Relaxed structures from a DFT study of these cases:
- Ge in place of one Ta atom 0.6 Å below the N-terminated ε-TaN(10-11) surface
- Ge in place of one Ta atom 3.3 Å below the N-terminated ε-TaN(10-11) surface
- Ge in place of one Ta atom 3.7 Å below the N-terminated ε-TaN(10-11) surface

They can include metastable forms, forms that only their symmetry keeps from distorting, and reference structures, such as a clean host or a free molecule. Many lattices were held, and may come from another functional. Learned potentials proposed many of the starting structures, and made any amorphous part.

A slab (1 Ge, 45 N and 44 Ta atoms), relaxed in rev-vdW-DF2 with the first 33 atoms held:
90
Lattice="9.488 0 0 -3.4012 8.8574 0 0 0 25.2" pbc="T T F"
N 0.359 2.33 5.5
N 5.551 5.282 5.5
N 1.255 8.235 5.5
Ta 6.535 0.306 6.053
Ta 2.239 3.258 6.053
Ta -2.057 6.211 6.053
Ta 0.359 0.523 6.462
N 7.238 2.316 6.462
Ta 5.551 3.475 6.462
N 2.942 5.268 6.462
Ta 1.254 6.428 6.462
N -1.355 8.221 6.462
Ta 3.671 0.74 6.87
Ta -0.625 3.692 6.87
Ta 4.566 6.645 6.87
N 3.864 2.828 7.423
N -0.433 5.78 7.423
N 4.759 8.732 7.423
N 5.551 0.68 7.949
N 1.254 3.633 7.949
N 6.446 6.585 7.949
Ta 7.431 1.608 8.502
Ta 3.134 4.561 8.502
Ta -1.162 7.513 8.502
N 2.942 0.666 8.91
Ta 1.254 1.825 8.91
N -1.355 3.619 8.91
Ta 6.446 4.778 8.91
N 3.837 6.571 8.91
Ta 2.15 7.73 8.91
Ta 4.566 2.043 9.318
Ta 0.27 4.995 9.318
Ta 5.462 7.948 9.318
N -0.432 1.182 9.873
N 4.766 4.129 9.882
N 0.467 7.082 9.875
N 6.444 1.985 10.409
N 2.151 4.93 10.401
N -2.147 7.882 10.401
Ta -0.265 8.817 10.949
Ta 8.324 2.919 10.958
Ta 4.036 5.864 10.953
Ta 6.448 0.175 11.351
N 3.841 1.97 11.366
Ta 2.154 3.124 11.353
N -0.462 4.927 11.366
Ta -2.149 6.079 11.362
N 4.731 7.878 11.355
Ta 0.272 0.396 11.764
Ta 5.469 3.359 11.804
Ta 1.169 6.297 11.77
N 0.468 2.488 12.318
N 5.666 5.435 12.343
N 1.365 8.386 12.312
N 2.156 0.319 12.841
N 3.044 6.229 12.836
N 7.346 3.3 12.873
Ta 4.036 1.256 13.411
Ta -0.267 4.217 13.433
Ta 4.933 7.174 13.403
N 9.041 0.313 13.802
Ta 7.362 1.478 13.803
N 4.737 3.279 13.832
Ta 3.037 4.418 13.792
N 0.429 6.218 13.8
Ta -1.265 7.376 13.814
Ta 1.17 1.681 14.208
Ta 2.064 7.593 14.216
Ta 6.378 4.705 14.327
N 5.666 0.826 14.748
N 6.516 6.767 14.739
N 1.354 3.772 14.751
N 3.041 1.579 15.276
N -1.216 4.519 15.326
N 3.96 7.495 15.297
Ta 4.91 2.618 15.905
Ta 0.701 5.587 15.876
Ta 5.905 8.509 15.872
N 0.433 1.651 16.236
Ta 8.172 2.678 16.186
N 5.437 4.551 16.218
Ta 3.834 5.625 16.197
Ta -0.394 8.591 16.213
N 1.376 7.571 16.282
Ta 6.397 0.119 16.548
Ta 2.072 3.046 16.548
N 6.514 2.017 17.103
N 2.202 4.928 17.147
N -2.052 8.015 17.164
Ge -1.598 6.177 17.383

A slab (1 Ge, 45 N and 44 Ta atoms), relaxed in rev-vdW-DF2 with the first 33 atoms held:
90
Lattice="9.488 0 0 -3.4012 8.8574 0 0 0 25.2" pbc="T T F"
N 0.359 2.33 5.5
N 5.551 5.282 5.5
N 1.255 8.235 5.5
Ta 6.535 0.306 6.053
Ta 2.239 3.258 6.053
Ta -2.057 6.211 6.053
Ta 0.359 0.523 6.462
N 7.238 2.316 6.462
Ta 5.551 3.475 6.462
N 2.942 5.268 6.462
Ta 1.254 6.428 6.462
N -1.355 8.221 6.462
Ta 3.671 0.74 6.87
Ta -0.625 3.692 6.87
Ta 4.566 6.645 6.87
N 3.864 2.828 7.423
N -0.433 5.78 7.423
N 4.759 8.732 7.423
N 5.551 0.68 7.949
N 1.254 3.633 7.949
N 6.446 6.585 7.949
Ta 7.431 1.608 8.502
Ta 3.134 4.561 8.502
Ta -1.162 7.513 8.502
N 2.942 0.666 8.91
Ta 1.254 1.825 8.91
N -1.355 3.619 8.91
Ta 6.446 4.778 8.91
N 3.837 6.571 8.91
Ta 2.15 7.73 8.91
Ta 4.566 2.043 9.318
Ta 0.27 4.995 9.318
Ta 5.462 7.948 9.318
N -0.431 1.182 9.871
N 4.766 4.129 9.882
N 0.466 7.083 9.873
N 6.445 1.985 10.408
N 2.15 4.931 10.401
N -2.146 7.88 10.402
Ta -0.266 8.816 10.95
Ta 8.325 2.918 10.958
Ta 4.034 5.864 10.952
Ta 6.443 0.176 11.355
N 3.843 1.969 11.367
Ta 2.158 3.126 11.358
N -0.462 4.927 11.365
Ta -2.151 6.077 11.361
N 4.727 7.879 11.35
Ta 0.272 0.396 11.76
Ta 5.473 3.358 11.806
Ta 1.164 6.297 11.769
N 0.471 2.489 12.316
N 5.664 5.438 12.344
N 1.361 8.385 12.316
N 2.154 0.31 12.841
N 3.037 6.234 12.837
N 7.35 3.299 12.873
Ta 4.034 1.259 13.416
Ta -0.263 4.213 13.431
Ta 4.917 7.175 13.395
N 9.038 0.315 13.783
Ta 7.36 1.475 13.801
N 4.749 3.278 13.834
Ta 3.055 4.426 13.795
N 0.423 6.214 13.8
Ta -1.278 7.373 13.835
Ta 1.173 1.675 14.204
Ta 2.049 7.593 14.222
Ta 6.392 4.709 14.342
N 1.379 3.774 14.749
N 6.491 6.758 14.714
N 5.66 0.823 14.758
N 3.035 1.561 15.283
N -1.19 4.528 15.345
N 3.934 7.508 15.278
Ta 0.728 5.549 15.828
Ta 5.892 8.481 15.85
Ta 4.931 2.599 15.9
N 0.448 1.643 16.238
Ta 8.202 2.687 16.187
N 5.482 4.533 16.221
Ta 3.904 5.653 16.231
Ta -0.441 8.589 16.247
N 1.314 7.541 16.29
Ta 6.383 0.111 16.55
Ta 2.089 3.037 16.553
N 6.547 2.009 17.103
N 2.245 4.934 17.121
N -2.061 7.932 17.183
Ge 6.208 6.859 18.136

A slab (1 Ge, 45 N and 44 Ta atoms), relaxed in rev-vdW-DF2 with the first 33 atoms held:
90
Lattice="9.488 0 0 -3.4012 8.8574 0 0 0 25.2" pbc="T T F"
N 0.359 2.33 5.5
N 5.551 5.282 5.5
N 1.255 8.235 5.5
Ta 6.535 0.306 6.053
Ta 2.239 3.258 6.053
Ta -2.057 6.211 6.053
Ta 0.359 0.523 6.462
N 7.238 2.316 6.462
Ta 5.551 3.475 6.462
N 2.942 5.268 6.462
Ta 1.254 6.428 6.462
N -1.355 8.221 6.462
Ta 3.671 0.74 6.87
Ta -0.625 3.692 6.87
Ta 4.566 6.645 6.87
N 3.864 2.828 7.423
N -0.433 5.78 7.423
N 4.759 8.732 7.423
N 5.551 0.68 7.949
N 1.254 3.633 7.949
N 6.446 6.585 7.949
Ta 7.431 1.608 8.502
Ta 3.134 4.561 8.502
Ta -1.162 7.513 8.502
N 2.942 0.666 8.91
Ta 1.254 1.825 8.91
N -1.355 3.619 8.91
Ta 6.446 4.778 8.91
N 3.837 6.571 8.91
Ta 2.15 7.73 8.91
Ta 4.566 2.043 9.318
Ta 0.27 4.995 9.318
Ta 5.462 7.948 9.318
N -0.428 1.178 9.878
N 4.763 4.132 9.875
N 0.466 7.084 9.879
N 6.448 1.98 10.402
N 2.148 4.933 10.406
N -2.146 7.889 10.407
Ta 4.03 5.868 10.948
Ta 8.333 2.915 10.952
Ta -0.268 8.824 10.953
Ta 6.442 0.172 11.354
N 3.838 1.974 11.365
Ta 2.153 3.129 11.365
N -0.453 4.922 11.379
Ta -2.128 6.095 11.378
N 4.73 7.877 11.365
Ta 0.277 0.397 11.777
Ta 5.473 3.352 11.767
Ta 1.161 6.298 11.779
N 0.475 2.484 12.333
N 5.665 5.443 12.317
N 1.354 8.385 12.305
N 7.36 3.281 12.843
N 3.046 6.231 12.847
N 2.158 0.33 12.873
Ta 4.023 1.27 13.418
Ta -0.256 4.21 13.44
Ta 4.923 7.161 13.405
N 9.03 0.308 13.794
Ta 7.345 1.47 13.808
N 4.758 3.288 13.788
Ta 3.053 4.43 13.808
N 0.432 6.216 13.83
Ta -1.243 7.392 13.83
Ta 1.165 1.69 14.248
Ta 6.391 4.646 14.205
Ta 2.039 7.593 14.215
N 5.627 0.824 14.741
N 6.546 6.736 14.74
N 1.364 3.785 14.772
N 3.056 1.693 15.263
N 3.893 7.515 15.255
N -1.233 4.537 15.361
Ta 4.92 2.652 15.821
Ta 0.709 5.557 15.893
Ta 5.689 8.574 15.908
Ta 8.138 2.674 16.224
N 5.628 4.564 16.235
N 0.395 1.618 16.306
Ta 3.942 5.696 16.308
N 1.415 7.533 16.347
Ta 6.362 0.141 16.519
Ta 2.121 3.033 16.533
Ta 7.096 6.045 16.577
Ge -0.443 7.895 16.793
N 6.451 2.014 17.132
N 2.287 4.947 17.132
N 5.555 7.055 17.291

A slab (1 Ge, 45 N and 44 Ta atoms), relaxed in rev-vdW-DF2 with the first 33 atoms held:
90
Lattice="9.488 0 0 -3.4012 8.8574 0 0 0 25.2" pbc="T T F"
N 0.359 2.33 5.5
N 5.551 5.282 5.5
N 1.255 8.235 5.5
Ta 6.535 0.306 6.053
Ta 2.239 3.258 6.053
Ta -2.057 6.211 6.053
Ta 0.359 0.523 6.462
N 7.238 2.316 6.462
Ta 5.551 3.475 6.462
N 2.942 5.268 6.462
Ta 1.254 6.428 6.462
N -1.355 8.221 6.462
Ta 3.671 0.74 6.87
Ta -0.625 3.692 6.87
Ta 4.566 6.645 6.87
N 3.864 2.828 7.423
N -0.433 5.78 7.423
N 4.759 8.732 7.423
N 5.551 0.68 7.949
N 1.254 3.633 7.949
N 6.446 6.585 7.949
Ta 7.431 1.608 8.502
Ta 3.134 4.561 8.502
Ta -1.162 7.513 8.502
N 2.942 0.666 8.91
Ta 1.254 1.825 8.91
N -1.355 3.619 8.91
Ta 6.446 4.778 8.91
N 3.837 6.571 8.91
Ta 2.15 7.73 8.91
Ta 4.566 2.043 9.318
Ta 0.27 4.995 9.318
Ta 5.462 7.948 9.318
N -0.435 1.182 9.871
N 4.766 4.132 9.875
N 0.467 7.08 9.873
N 6.444 1.975 10.404
N 2.152 4.919 10.402
N -2.144 7.892 10.424
Ta -0.266 8.833 10.935
Ta 8.316 2.921 10.952
Ta 4.039 5.864 10.953
N 3.852 1.978 11.348
Ta 6.439 0.166 11.36
Ta 2.148 3.112 11.361
N -0.457 4.932 11.39
Ta -2.141 6.09 11.391
N 4.728 7.872 11.366
Ta 0.26 0.412 11.76
Ta 5.464 3.349 11.774
Ta 1.185 6.278 11.771
N 0.44 2.495 12.308
N 1.345 8.374 12.317
N 5.664 5.438 12.351
N 2.146 0.406 12.788
N 3.061 6.223 12.842
N 7.333 3.265 12.852
Ta 4.024 1.263 13.393
Ta -0.271 4.193 13.425
Ta 4.913 7.154 13.431
Ge -1.196 7.387 13.737
N 9.039 0.289 13.813
Ta 7.346 1.451 13.804
N 4.717 3.241 13.81
Ta 3.04 4.412 13.804
N 0.487 6.155 13.813
Ta 1.145 1.691 14.199
Ta 6.321 4.595 14.249
Ta 2.059 7.579 14.219
N 5.643 0.812 14.755
N 1.355 3.748 14.766
N 6.415 6.648 14.866
N 3.002 1.537 15.248
N -1.276 4.541 15.302
N 3.906 7.489 15.297
Ta 4.92 2.579 15.894
Ta 0.689 5.545 15.877
Ta 5.82 8.541 15.905
Ta 8.154 2.683 16.228
Ta 3.885 5.621 16.223
Ta -0.434 8.55 16.186
N 0.415 1.647 16.283
N 5.58 4.525 16.319
N 1.31 7.545 16.255
Ta 6.366 0.098 16.55
Ta -2.286 5.981 16.545
Ta 2.073 3.018 16.554
N 6.514 1.991 17.122
N 2.239 4.932 17.106
N -2.093 7.889 17.083

A slab (1 Ge, 45 N and 44 Ta atoms), relaxed in rev-vdW-DF2 with the first 33 atoms held:
90
Lattice="9.488 0 0 -3.4012 8.8574 0 0 0 25.2" pbc="T T F"
N 0.359 2.33 5.5
N 5.551 5.282 5.5
N 1.255 8.235 5.5
Ta 6.535 0.306 6.053
Ta 2.239 3.258 6.053
Ta -2.057 6.211 6.053
Ta 0.359 0.523 6.462
N 7.238 2.316 6.462
Ta 5.551 3.475 6.462
N 2.942 5.268 6.462
Ta 1.254 6.428 6.462
N -1.355 8.221 6.462
Ta 3.671 0.74 6.87
Ta -0.625 3.692 6.87
Ta 4.566 6.645 6.87
N 3.864 2.828 7.423
N -0.433 5.78 7.423
N 4.759 8.732 7.423
N 5.551 0.68 7.949
N 1.254 3.633 7.949
N 6.446 6.585 7.949
Ta 7.431 1.608 8.502
Ta 3.134 4.561 8.502
Ta -1.162 7.513 8.502
N 2.942 0.666 8.91
Ta 1.254 1.825 8.91
N -1.355 3.619 8.91
Ta 6.446 4.778 8.91
N 3.837 6.571 8.91
Ta 2.15 7.73 8.91
Ta 4.566 2.043 9.318
Ta 0.27 4.995 9.318
Ta 5.462 7.948 9.318
N -0.433 1.182 9.871
N 4.767 4.131 9.88
N 0.468 7.079 9.874
N 6.445 1.982 10.417
N 2.152 4.929 10.397
N -2.155 7.875 10.401
Ta 8.331 2.917 10.955
Ta 4.038 5.861 10.955
Ta -0.268 8.816 10.967
N 3.82 1.981 11.299
Ta 6.441 0.174 11.369
Ta 2.155 3.13 11.357
N -0.455 4.919 11.369
Ta -2.143 6.07 11.355
N 4.723 7.873 11.359
Ta 0.253 0.389 11.773
Ta 5.451 3.339 11.803
Ta 1.179 6.296 11.774
N 0.483 2.485 12.337
N 5.663 5.445 12.328
N 1.367 8.339 12.286
N 2.065 0.269 12.786
N 7.354 3.292 12.851
N 3.059 6.254 12.858
Ta -0.241 4.217 13.423
Ta 4.932 7.184 13.418
Ge 4.011 1.37 13.466
N 9.062 0.336 13.832
Ta 7.387 1.494 13.824
Ta 3.077 4.458 13.826
N 0.457 6.234 13.815
Ta -1.24 7.389 13.813
N 4.783 3.349 13.887
Ta 1.235 1.672 14.234
Ta 6.383 4.68 14.233
Ta 2.072 7.651 14.216
N 5.741 0.869 14.839
N 1.381 3.784 14.772
N 6.56 6.76 14.765
N -1.224 4.571 15.309
N 3.954 7.518 15.3
N 3.149 1.65 15.776
Ta 5.04 2.701 15.938
Ta 0.661 5.637 15.89
Ta 5.867 8.566 15.895
Ta 8.224 2.727 16.238
Ta 3.883 5.683 16.249
N 0.448 1.682 16.282
N 5.656 4.683 16.315
N 1.362 7.629 16.275
Ta -0.425 8.562 16.266
Ta 6.447 0.134 16.581
Ta 2.025 3.145 16.601
Ta -2.196 6.059 16.564
N 2.222 5.057 17.139
N 6.576 2.04 17.166
N -2.081 7.933 17.173

A slab (1 Ge, 45 N and 44 Ta atoms), relaxed in rev-vdW-DF2 with the first 33 atoms held:
90
Lattice="9.488 0 0 -3.4012 8.8574 0 0 0 25.2" pbc="T T F"
N 0.359 2.33 5.5
N 5.551 5.282 5.5
N 1.255 8.235 5.5
Ta 6.535 0.306 6.053
Ta 2.239 3.258 6.053
Ta -2.057 6.211 6.053
Ta 0.359 0.523 6.462
N 7.238 2.316 6.462
Ta 5.551 3.475 6.462
N 2.942 5.268 6.462
Ta 1.254 6.428 6.462
N -1.355 8.221 6.462
Ta 3.671 0.74 6.87
Ta -0.625 3.692 6.87
Ta 4.566 6.645 6.87
N 3.864 2.828 7.423
N -0.433 5.78 7.423
N 4.759 8.732 7.423
N 5.551 0.68 7.949
N 1.254 3.633 7.949
N 6.446 6.585 7.949
Ta 7.431 1.608 8.502
Ta 3.134 4.561 8.502
Ta -1.162 7.513 8.502
N 2.942 0.666 8.91
Ta 1.254 1.825 8.91
N -1.355 3.619 8.91
Ta 6.446 4.778 8.91
N 3.837 6.571 8.91
Ta 2.15 7.73 8.91
Ta 4.566 2.043 9.318
Ta 0.27 4.995 9.318
Ta 5.462 7.948 9.318
N -0.437 1.184 9.868
N 4.766 4.129 9.885
N 0.47 7.081 9.872
N 6.444 1.981 10.416
N 2.155 4.923 10.402
N -2.153 7.88 10.4
Ta 8.323 2.925 10.948
Ta 4.033 5.856 10.959
Ta -0.254 8.827 10.963
N 3.842 1.962 11.321
Ta 6.436 0.175 11.367
Ta 2.173 3.119 11.357
N -0.458 4.933 11.36
Ta -2.15 6.076 11.362
N 4.72 7.869 11.359
Ta 0.246 0.392 11.757
Ta 5.441 3.314 11.82
Ta 1.187 6.297 11.774
N 0.468 2.505 12.295
N 5.656 5.433 12.333
N 1.371 8.339 12.269
N 2.059 0.281 12.779
N 7.357 3.298 12.842
N 3.054 6.238 12.877
Ta -0.244 4.245 13.41
Ta 4.919 7.172 13.416
Ge 3.7 1.233 13.7
N 9.034 0.311 13.809
Ta 7.383 1.502 13.828
Ta 3.098 4.408 13.837
N 0.45 6.265 13.824
Ta -1.262 7.387 13.793
N 4.829 3.286 13.891
Ta 1.118 1.712 14.203
Ta 6.399 4.669 14.228
Ta 2.05 7.694 14.211
N 1.354 3.814 14.752
N 6.562 6.757 14.768
N 5.798 0.873 14.91
N -1.207 4.587 15.316
N 3.942 7.506 15.285
Ta 5.112 2.643 15.932
Ta 0.699 5.63 15.873
Ta 5.878 8.543 15.881
Ta 8.258 2.725 16.229
Ta 3.928 5.678 16.222
N 0.488 1.671 16.264
N 5.691 4.625 16.328
N 1.316 7.659 16.273
Ta -0.413 8.735 16.275
Ta 6.508 0.1 16.624
Ta 2.128 2.995 16.554
Ta -2.172 6.078 16.567
N 3.584 1.718 17.038
N 2.298 4.958 17.073
N -2.017 7.961 17.145
N 6.672 1.997 17.193
